Relaxed surfaces of CNZr2 (P4/mmm)

Miller indices refer to the conventional cell with roughly a = 3.3 Å, c = 4.6 Å. A slab's termination, or an adsorbate's site, needn't be the most stable one. Unless it was free, the lattice is the bulk crystal's, which may come from another functional.

A (110) slab (4 C, 4 N and 8 Zr atoms), relaxed in r2SCAN:
16
Lattice="4.6421 0 0 0 4.6512 0 0 0 21.9768" pbc="T T F"
C 0 0 7.457
Zr 2.321 0 7.62
Zr 0 2.326 7.591
N 2.321 2.326 7.565
N 2.321 0 9.753
C 0 2.326 9.766
Zr 0 0 9.861
Zr 2.321 2.326 9.87
Zr 2.321 0 12.107
Zr 0 2.326 12.116
C 0 0 12.211
N 2.321 2.326 12.224
Zr 0 0 14.386
N 2.321 0 14.411
Zr 2.321 2.326 14.357
C 0 2.326 14.52

A (110) slab with CO added as an adsorbate (9 C, 8 N, 1 O and 16 Zr atoms), relaxed in r2SCAN with the first 16 atoms held:
34
Lattice="4.6421 4.6512 0 -4.6421 4.6512 0 0 0 21.9768" pbc="T T F"
C 0 0 6.207
C 0 4.651 6.207
N -2.321 2.326 6.315
Zr 0 2.326 6.341
N 2.321 2.326 6.315
Zr 0 6.977 6.341
Zr -2.321 4.651 6.37
Zr 2.321 4.651 6.37
C 0 2.326 8.516
N -2.321 4.651 8.503
N 2.321 4.651 8.503
C 0 6.977 8.516
Zr 0 0 8.611
Zr -2.321 2.326 8.62
Zr 2.321 2.326 8.62
Zr 0 4.651 8.611
Zr -0.014 6.979 10.847
Zr 0.008 2.309 10.902
Zr 2.331 4.63 10.863
Zr -2.329 4.663 10.88
N -2.316 2.325 10.977
N 2.321 2.328 10.989
C -0.002 4.649 10.952
C 4.64 4.652 10.953
N -2.281 4.62 13.139
Zr 0.011 4.692 13.119
N 2.317 4.659 13.137
Zr 2.268 6.978 13.098
C -0.011 2.362 13.237
Zr -2.251 6.975 13.245
Zr -0.041 9.252 13.205
C 0.006 6.973 13.271
C 0.38 1.766 14.484
O 1.366 2.275 15.178

A (110) slab with CO added as an adsorbate (9 C, 8 N, 1 O and 16 Zr atoms), relaxed in r2SCAN with the first 16 atoms held:
34
Lattice="4.6421 4.6512 0 -4.6421 4.6512 0 0 0 21.9768" pbc="T T F"
C 0 0 6.207
C 0 4.651 6.207
N -2.321 2.326 6.315
Zr 0 2.326 6.341
N 2.321 2.326 6.315
Zr 0 6.977 6.341
Zr -2.321 4.651 6.37
Zr 2.321 4.651 6.37
C 0 2.326 8.516
N -2.321 4.651 8.503
N 2.321 4.651 8.503
C 0 6.977 8.516
Zr 0 0 8.611
Zr -2.321 2.326 8.62
Zr 2.321 2.326 8.62
Zr 0 4.651 8.611
Zr 0 2.325 10.874
Zr -2.32 4.647 10.882
Zr 2.322 4.655 10.882
Zr -0.004 6.976 10.877
N -2.319 2.325 10.996
C -0.002 4.665 10.967
N -2.316 6.977 10.988
C -0.002 9.289 10.966
C 0.01 2.324 13.011
Zr -0.011 4.702 13.149
Zr -0.012 9.25 13.148
N 2.316 4.638 13.164
N -2.326 4.664 13.165
Zr -2.295 2.326 13.266
Zr -2.315 6.976 13.285
C 0.006 6.976 13.279
C -0.165 2.327 14.409
O 0.969 2.334 15.119

A (110) slab with CO added as an adsorbate (9 C, 8 N, 1 O and 16 Zr atoms), relaxed in r2SCAN with the first 16 atoms held:
34
Lattice="4.6421 4.6512 0 -4.6421 4.6512 0 0 0 21.9768" pbc="T T F"
C 0 0 6.207
C 0 4.651 6.207
N -2.321 2.326 6.315
Zr 0 2.326 6.341
N 2.321 2.326 6.315
Zr 0 6.977 6.341
Zr -2.321 4.651 6.37
Zr 2.321 4.651 6.37
C 0 2.326 8.516
N -2.321 4.651 8.503
N 2.321 4.651 8.503
C 0 6.977 8.516
Zr 0 0 8.611
Zr -2.321 2.326 8.62
Zr 2.321 2.326 8.62
Zr 0 4.651 8.611
N -2.321 2.326 10.935
Zr -0.022 2.325 10.876
Zr -2.321 4.642 10.869
Zr 2.321 4.66 10.869
Zr 0.021 6.977 10.875
C 0 0 10.965
N 2.321 2.325 10.965
C 0 4.651 10.965
Zr 0 4.652 13.142
Zr -2.32 6.976 13.098
Zr 0 9.301 13.142
Zr -2.321 2.325 13.167
N 2.321 4.639 13.16
N -2.321 4.663 13.16
C 0.017 2.325 13.268
C -0.015 6.976 13.266
C -2.181 2.332 15.548
O -2.066 2.339 16.678
